Relaxed structures: Sc3Ir2CoSn3

One point defect at a time was put into Sc3Ir2CoSn3: Sc vacancy; Sn vacancy; Sn-on-Ir antisite. The perfect cell has 27 atoms. Its lattice was held, and the atoms relaxed.

Sc3Ir2CoSn3 (P-62m), spin-polarized, relaxed in r2SCAN:
{"group": "P-62m", "cell": {"a": 7.573, "c": 3.264}, "sites": [["Co", "1a", 0, 0, 0], ["Ir", "2d", "1/3", "2/3", 0.5], ["Sc", "3f", 0, 0.3945, 0], ["Sn", "3g", 0, 0.7303, 0.5]]}

Sc3Ir2CoSn3 (P-62m), spin-polarized, relaxed in PBEsol:
{"group": "P-62m", "cell": {"a": 7.507, "c": 3.251}, "sites": [["Co", "1a", 0, 0, 0], ["Ir", "2d", "1/3", "2/3", 0.5], ["Sc", "3f", 0, 0.6045, 0], ["Sn", "3g", 0, 0.2673, 0.5]]}

A neutral Sc vacancy in Sc3Ir2CoSn3 (P-62m), 27-atom cell, spin-polarized, relaxed in r2SCAN:
{"group": "Amm2", "cell": {"a": 9.792, "b": 13.117, "c": 7.573}, "sites": [["Co", "2a", 0, 0, 0.9882], ["Co", "4c", 0.3104, 0, 0.9992], ["Ir", "4e", 0.5, 0.1658, 0.4983], ["Ir", "8f", 0.1663, 0.1722, 0.5033], ["Sc", "4c", 0.332, 0, 0.3945], ["Sc", "4d", 0, 0.1942, 0.8099], ["Sc", "8f", 0.3328, 0.1981, 0.8012], ["Sn", "2b", 0.5, 0, 0.743], ["Sn", "4c", 0.1579, 0, 0.7103], ["Sn", "4e", 0.5, 0.1277, 0.126], ["Sn", "8f", 0.1592, 0.1331, 0.1448]]}

A neutral Sc vacancy in Sc3Ir2CoSn3 (P-62m), 27-atom cell, spin-polarized, relaxed in PBEsol:
{"group": "Amm2", "cell": {"a": 9.752, "b": 13.002, "c": 7.507}, "sites": [["Co", "2a", 0, 0, 0.9784], ["Co", "4c", 0.3088, 0, 0.9977], ["Ir", "4e", 0.5, 0.1663, 0.4989], ["Ir", "8f", 0.1664, 0.173, 0.5039], ["Sc", "4c", 0.3329, 0, 0.3958], ["Sc", "4d", 0, 0.1934, 0.8102], ["Sc", "8f", 0.3327, 0.1991, 0.8018], ["Sn", "2b", 0.5, 0, 0.7436], ["Sn", "4c", 0.159, 0, 0.7087], ["Sn", "4e", 0.5, 0.127, 0.1259], ["Sn", "8f", 0.1571, 0.131, 0.1464]]}

A neutral Sn vacancy in Sc3Ir2CoSn3 (P-62m), 27-atom cell, spin-polarized, relaxed in r2SCAN:
{"group": "Amm2", "cell": {"a": 9.792, "b": 13.117, "c": 7.573}, "sites": [["Co", "2b", 0.5, 0, 0.0011], ["Co", "4c", 0.175, 0, 0.001], ["Ir", "4d", 0, 0.1741, 0.4898], ["Ir", "8f", 0.3317, 0.1682, 0.5], ["Sc", "2b", 0.5, 0, 0.3971], ["Sc", "4c", 0.1653, 0, 0.4077], ["Sc", "4e", 0.5, 0.1958, 0.8036], ["Sc", "8f", 0.1653, 0.1948, 0.7989], ["Sn", "4c", 0.3313, 0, 0.7312], ["Sn", "4d", 0, 0.1271, 0.1295], ["Sn", "8f", 0.3337, 0.1347, 0.1368]]}

A neutral Sn vacancy in Sc3Ir2CoSn3 (P-62m), 27-atom cell, spin-polarized, relaxed in PBEsol:
{"group": "Amm2", "cell": {"a": 9.752, "b": 13.002, "c": 7.507}, "sites": [["Co", "2a", 0, 0, 0.9994], ["Co", "4c", 0.327, 0, 0.9984], ["Ir", "4e", 0.5, 0.1735, 0.4913], ["Ir", "8f", 0.1683, 0.1681, 0.5002], ["Sc", "2a", 0, 0, 0.3965], ["Sc", "4c", 0.3352, 0, 0.4078], ["Sc", "4d", 0, 0.1966, 0.8038], ["Sc", "8f", 0.3351, 0.1947, 0.7997], ["Sn", "4c", 0.1679, 0, 0.7309], ["Sn", "4e", 0.5, 0.1273, 0.1306], ["Sn", "8f", 0.1672, 0.1338, 0.1364]]}

A neutral Sn-on-Ir antisite in Sc3Ir2CoSn3 (P-62m), 27-atom cell, spin-polarized, relaxed in r2SCAN:
{"group": "P-6", "cell": {"a": 7.573, "c": 9.792}, "sites": [["Co", "1b", 0, 0, 0.5], ["Co", "2g", 0, 0, 0.1848], ["Ir", "1c", "1/3", "2/3", 0], ["Ir", "2h", "1/3", "2/3", 0.3368], ["Ir", "2i", "2/3", "1/3", 0.3332], ["Sc", "3k", 0.0008, 0.6106, 0.5], ["Sc", "6l", 0.0159, 0.6176, 0.1776], ["Sn", "1e", "2/3", "1/3", 0], ["Sn", "3j", 0.0118, 0.2508, 0], ["Sn", "6l", 0.2758, 0.0053, 0.3384]]}

A neutral Sn-on-Ir antisite in Sc3Ir2CoSn3 (P-62m), 27-atom cell, spin-polarized, relaxed in PBEsol:
{"group": "P-6", "cell": {"a": 7.507, "c": 9.752}, "sites": [["Co", "1b", 0, 0, 0.5], ["Co", "2g", 0, 0, 0.1825], ["Ir", "1c", "1/3", "2/3", 0], ["Ir", "2h", "1/3", "2/3", 0.3371], ["Ir", "2i", "2/3", "1/3", 0.3338], ["Sc", "3k", 0.0005, 0.611, 0.5], ["Sc", "6l", 0.0154, 0.6162, 0.1776], ["Sn", "1e", "2/3", "1/3", 0], ["Sn", "3j", 0.0124, 0.2531, 0], ["Sn", "6l", 0.2745, 0.0048, 0.3381]]}
